Relaxed structures: P21/c Sr2B2O5(001) on P63/mmc WS2(0001)

2 cells of Sr2B2O5(001) on 10 of WS2(0001), with [010] along [1-100]; the film is strained by +2.8% and +2.5% in the plane and −1.6% along its normal. The learned potential PET-MAD placed the film on the substrate, for up to three pairs of terminations. DFT then relaxed up to 6 Å on each side of the interface, with the rest of the substrate held and the rest of the film rigid, and the same atoms of each slab alone.

The interface (32 B, 80 O, 80 S, 32 Sr and 40 W atoms), relaxed in r2SCAN+rVV10:
264
Lattice="0 5.4861 0 -15.837 0 0 0 0 60.48" pbc="T T F"
S -14.252 0.913 7.457
S -11.085 0.913 7.457
S -7.917 0.913 7.457
S -4.75 0.913 7.457
S -1.582 0.913 7.457
S -12.668 3.656 7.457
S -9.501 3.656 7.457
S -6.334 3.656 7.457
S -3.166 3.656 7.457
S 0.001 3.656 7.457
W -12.67 1.827 9.019
W -9.503 1.827 9.019
W -6.335 1.827 9.019
W -3.168 1.827 9.019
W -0.001 1.827 9.019
W -14.254 4.57 9.019
W -11.086 4.57 9.019
W -7.919 4.57 9.019
W -4.752 4.57 9.019
W -1.584 4.57 9.019
S -14.253 0.914 10.581
S -11.086 0.914 10.581
S -7.918 0.914 10.581
S -4.751 0.914 10.581
S -1.584 0.914 10.581
S -12.669 3.657 10.581
S -9.502 3.657 10.581
S -6.335 3.657 10.581
S -3.167 3.657 10.581
S 0 3.657 10.581
S -12.67 1.829 13.634
S -9.502 1.829 13.634
S -6.335 1.829 13.634
S -3.167 1.829 13.634
S 0 1.829 13.634
S -14.253 4.572 13.634
S -11.086 4.572 13.634
S -7.918 4.572 13.634
S -4.751 4.572 13.634
S -1.584 4.572 13.634
W -14.253 0.914 15.196
W -11.086 0.914 15.196
W -7.918 0.914 15.196
W -4.751 0.914 15.196
W -1.584 0.914 15.196
W -12.67 3.657 15.196
W -9.502 3.657 15.196
W -6.335 3.657 15.196
W -3.167 3.657 15.196
W 0 3.657 15.196
S -12.67 1.829 16.757
S -9.502 1.829 16.757
S -6.335 1.829 16.757
S -3.167 1.829 16.757
S 0 1.829 16.757
S -14.253 4.572 16.757
S -11.086 4.572 16.757
S -7.918 4.572 16.757
S -4.751 4.572 16.757
S -1.584 4.572 16.757
S -14.253 0.914 19.844
S -11.086 0.914 19.844
S -7.918 0.914 19.844
S -4.751 0.914 19.844
S -1.584 0.914 19.844
S -12.67 3.657 19.844
S -9.502 3.657 19.844
S -6.335 3.657 19.844
S -3.167 3.657 19.844
S 0 3.657 19.844
W -12.67 1.829 21.405
W -9.502 1.829 21.405
W -6.335 1.829 21.405
W -3.167 1.829 21.405
W 0 1.829 21.405
W -14.253 4.572 21.405
W -11.086 4.572 21.405
W -7.918 4.572 21.405
W -4.751 4.572 21.405
W -1.584 4.572 21.405
S -14.253 0.914 22.967
S -11.086 0.914 22.967
S -7.918 0.914 22.967
S -4.751 0.914 22.967
S -1.584 0.914 22.967
S -12.67 3.657 22.967
S -9.502 3.657 22.967
S -6.335 3.657 22.967
S -3.167 3.657 22.967
S 0 3.657 22.967
S -15.827 1.81 26.046
S -3.167 1.811 26.046
S -12.659 1.807 26.067
S -9.499 1.804 26.074
S -6.336 1.809 26.061
S -14.239 4.558 26.059
S -11.078 4.557 26.072
S -7.92 4.558 26.069
S -4.753 4.559 26.058
S -1.58 4.559 26.052
W -14.252 0.904 27.628
W -11.082 0.899 27.644
W -7.911 0.901 27.641
W -4.746 0.908 27.624
W -1.579 0.912 27.613
W -15.829 3.633 27.606
W -12.663 3.631 27.625
W -9.498 3.631 27.629
W -6.332 3.634 27.619
W -3.166 3.633 27.61
S -12.675 1.808 29.207
S -9.494 1.806 29.214
S -6.323 1.817 29.201
S -3.159 1.815 29.187
S 0.001 1.82 29.188
S -11.083 4.548 29.191
S -7.912 4.548 29.186
S -14.254 4.552 29.171
S -4.742 4.555 29.171
S -1.578 4.558 29.156
O -15.156 0.461 31.809
O -7.231 0.456 31.818
O -11.473 0.277 32.18
O -3.563 0.275 32.196
Sr -9.496 4.323 32.157
O -11.292 2.713 32.319
Sr -13.409 4.184 32.286
Sr -5.51 4.175 32.296
Sr -1.588 4.325 32.29
O -3.38 2.712 32.373
B -15.648 1.315 32.729
B -7.757 1.307 32.723
B -11.74 1.486 32.706
B -3.835 1.479 32.734
O -15.554 2.678 32.817
O -7.665 2.671 32.812
O -8.544 0.563 33.699
O -0.561 0.581 33.74
O -12.648 1.601 33.827
O -4.75 1.588 33.847
O -13.432 4.904 34.638
O -5.531 4.888 34.647
B -13.376 0.782 34.743
B -9.354 0.656 34.847
B -5.487 0.768 34.753
B -1.412 0.664 34.857
Sr -15.536 3.412 35.31
Sr -7.648 3.419 35.303
O -9.798 4.927 35.302
O -1.879 4.926 35.271
O -9.583 1.822 35.499
O -1.657 1.823 35.514
Sr -11.638 3.273 35.56
Sr -3.73 3.269 35.56
O -13.952 1.528 35.725
O -6.077 1.51 35.727
O -15.498 4.247 37.592
O -7.58 4.247 37.592
Sr -9.87 0.51 37.704
Sr -1.952 0.51 37.704
O -11.933 4.544 37.836
O -4.014 4.544 37.836
O -11.727 2.168 37.895
O -3.808 2.168 37.895
Sr -13.851 0.692 37.999
Sr -5.933 0.692 37.999
B -12.142 3.349 38.441
B -4.224 3.349 38.441
B -8.167 3.474 38.549
B -0.249 3.474 38.549
O -8.094 2.119 38.667
O -0.175 2.119 38.667
O -8.965 4.27 39.445
O -1.047 4.27 39.445
O -12.899 3.181 39.629
O -4.981 3.181 39.629
O -13.765 5.334 40.413
O -5.847 5.334 40.413
B -13.693 3.978 40.531
B -5.775 3.978 40.531
B -9.721 4.102 40.635
B -1.802 4.102 40.635
Sr -8.011 1.27 41.08
Sr -0.092 1.27 41.08
O -9.933 2.907 41.239
O -2.014 2.907 41.239
O -10.133 5.282 41.185
O -2.214 5.282 41.185
Sr -11.991 1.458 41.376
Sr -4.073 1.458 41.376
O -14.279 3.203 41.487
O -6.361 3.203 41.487
O -7.997 0.446 43.388
O -0.078 0.446 43.388
Sr -10.206 4.203 43.503
Sr -2.288 4.203 43.503
O -12.347 0.179 43.601
O -4.428 0.179 43.601
O -12.016 2.544 43.726
O -4.098 2.544 43.726
Sr -14.211 4.015 43.798
Sr -6.293 4.015 43.798
B -12.487 1.366 44.24
B -4.569 1.366 44.24
B -8.537 1.228 44.359
B -0.618 1.228 44.359
O -8.391 2.578 44.488
O -0.473 2.578 44.488
O -9.364 0.452 45.249
O -1.446 0.452 45.249
O -13.232 1.517 45.437
O -5.314 1.517 45.437
O -14.196 4.873 46.198
O -6.278 4.873 46.198
B -14.057 0.736 46.329
B -6.138 0.736 46.329
B -10.104 0.599 46.45
B -2.185 0.599 46.45
Sr -8.376 3.432 46.894
Sr -0.458 3.432 46.894
O -10.572 4.907 46.964
O -2.653 4.907 46.964
O -10.243 1.786 47.091
O -2.325 1.786 47.091
Sr -12.378 3.246 47.182
Sr -4.46 3.246 47.182
O -14.598 1.516 47.302
O -6.679 1.516 47.302
O -8.331 4.293 49.164
O -0.412 4.293 49.164
Sr -10.597 0.517 49.324
Sr -2.679 0.517 49.324
O -12.68 4.555 49.397
O -4.762 4.555 49.397
Sr -14.608 0.678 49.593
Sr -6.69 0.678 49.593
O -12.436 2.176 49.566
O -4.518 2.176 49.566
B -12.903 3.378 50.029
B -4.985 3.378 50.029
B -8.878 3.536 50.156
B -0.959 3.536 50.156
O -8.796 2.173 50.258
O -0.878 2.173 50.258
O -9.604 4.344 51.083
O -1.686 4.344 51.083
O -13.735 3.254 51.158
O -5.816 3.254 51.158
O -14.606 5.353 52.072
O -6.687 5.353 52.072
B -14.502 3.989 52.168
B -6.583 3.989 52.168
B -10.525 4.204 52.199
B -2.607 4.204 52.199
Sr -8.847 1.422 52.593
Sr -0.928 1.422 52.593
O -10.972 5.423 52.601
O -3.054 5.423 52.601
Sr -12.775 1.555 52.707
Sr -4.857 1.555 52.707
O -10.796 2.979 52.686
O -2.878 2.979 52.686
O -14.976 3.131 53.09
O -7.057 3.131 53.09

The strained slab of P21/c Sr2B2O5(001) alone (32 B, 80 O and 32 Sr atoms), relaxed in r2SCAN+rVV10:
144
Lattice="0 5.4861 0 -15.837 0 0 0 0 34.56" pbc="T T F"
O -15.198 0.428 6.628
O -7.279 0.426 6.628
O -11.472 0.265 7.026
O -3.553 0.266 7.028
Sr -9.496 4.322 7.047
Sr -13.422 4.198 7.122
Sr -5.503 4.198 7.123
Sr -1.577 4.323 7.051
O -11.301 2.708 7.164
O -3.382 2.709 7.172
B -11.743 1.477 7.547
B -15.673 1.285 7.552
B -7.756 1.284 7.552
B -3.825 1.478 7.551
O -15.571 2.65 7.648
O -7.654 2.648 7.648
O -8.514 0.548 8.566
O -0.591 0.549 8.568
O -12.654 1.589 8.668
O -4.737 1.588 8.672
O -13.447 4.894 9.47
O -5.53 4.892 9.471
B -13.387 0.773 9.58
B -5.472 0.771 9.582
B -9.347 0.646 9.694
B -1.427 0.646 9.695
Sr -15.556 3.406 10.14
Sr -7.64 3.406 10.14
O -9.806 4.916 10.137
O -1.887 4.916 10.135
O -9.585 1.813 10.342
O -1.664 1.813 10.344
Sr -11.651 3.263 10.397
Sr -3.731 3.263 10.396
O -13.963 1.518 10.563
O -6.05 1.515 10.563
O -15.511 4.244 12.429
O -7.592 4.244 12.429
Sr -9.883 0.507 12.541
Sr -1.964 0.507 12.541
O -11.739 2.165 12.732
O -3.821 2.165 12.732
O -11.945 4.541 12.674
O -4.026 4.541 12.674
Sr -13.864 0.689 12.836
Sr -5.945 0.689 12.836
B -12.155 3.346 13.278
B -4.236 3.346 13.278
B -8.18 3.471 13.386
B -0.261 3.471 13.386
O -8.106 2.115 13.505
O -0.188 2.115 13.505
O -8.978 4.267 14.283
O -1.059 4.267 14.283
O -12.912 3.178 14.467
O -4.993 3.178 14.467
O -13.778 5.331 15.25
O -5.859 5.331 15.25
B -13.706 3.975 15.368
B -5.787 3.975 15.368
B -9.733 4.099 15.473
B -1.815 4.099 15.473
Sr -8.023 1.267 15.917
Sr -0.105 1.267 15.917
O -10.145 5.279 16.022
O -2.226 5.279 16.022
O -9.945 2.904 16.076
O -2.027 2.904 16.076
Sr -12.004 1.455 16.214
Sr -4.085 1.455 16.214
O -14.292 3.2 16.324
O -6.373 3.2 16.324
O -8.009 0.443 18.225
O -0.091 0.443 18.225
Sr -10.219 4.2 18.341
Sr -2.3 4.2 18.341
O -12.36 0.176 18.438
O -4.441 0.176 18.438
O -12.029 2.541 18.564
O -4.11 2.541 18.564
Sr -14.224 4.012 18.635
Sr -6.305 4.012 18.635
B -12.5 1.363 19.077
B -4.581 1.363 19.077
B -8.549 1.225 19.197
B -0.631 1.225 19.197
O -8.404 2.575 19.326
O -0.485 2.575 19.326
O -9.377 0.449 20.087
O -1.458 0.449 20.087
O -13.245 1.514 20.275
O -5.326 1.514 20.275
O -14.209 4.87 21.035
O -6.29 4.87 21.035
B -14.069 0.733 21.166
B -6.151 0.733 21.166
B -10.116 0.596 21.288
B -2.198 0.596 21.288
Sr -8.389 3.429 21.731
Sr -0.47 3.429 21.731
O -10.584 4.904 21.801
O -2.666 4.904 21.801
O -10.256 1.783 21.929
O -2.337 1.783 21.929
Sr -12.391 3.243 22.02
Sr -4.472 3.243 22.02
O -14.61 1.512 22.14
O -6.692 1.512 22.14
O -8.343 4.29 24.001
O -0.425 4.29 24.001
Sr -10.61 0.514 24.161
Sr -2.691 0.514 24.161
O -12.693 4.552 24.235
O -4.774 4.552 24.235
Sr -14.621 0.675 24.43
Sr -6.702 0.675 24.43
O -12.449 2.172 24.403
O -4.53 2.172 24.403
B -12.916 3.375 24.866
B -4.997 3.375 24.866
B -8.89 3.533 24.993
B -0.972 3.533 24.993
O -8.809 2.17 25.095
O -0.89 2.17 25.095
O -9.617 4.341 25.92
O -1.698 4.341 25.92
O -13.747 3.251 25.996
O -5.829 3.251 25.996
O -14.618 5.349 26.909
O -6.7 5.349 26.909
B -14.514 3.986 27.006
B -6.596 3.986 27.006
B -10.538 4.201 27.036
B -2.619 4.201 27.036
Sr -8.859 1.419 27.431
Sr -0.941 1.419 27.431
O -10.985 5.42 27.439
O -3.066 5.42 27.439
Sr -12.788 1.552 27.544
Sr -4.869 1.552 27.544
O -10.809 2.976 27.524
O -2.89 2.976 27.524
O -14.988 3.128 27.927
O -7.07 3.128 27.927
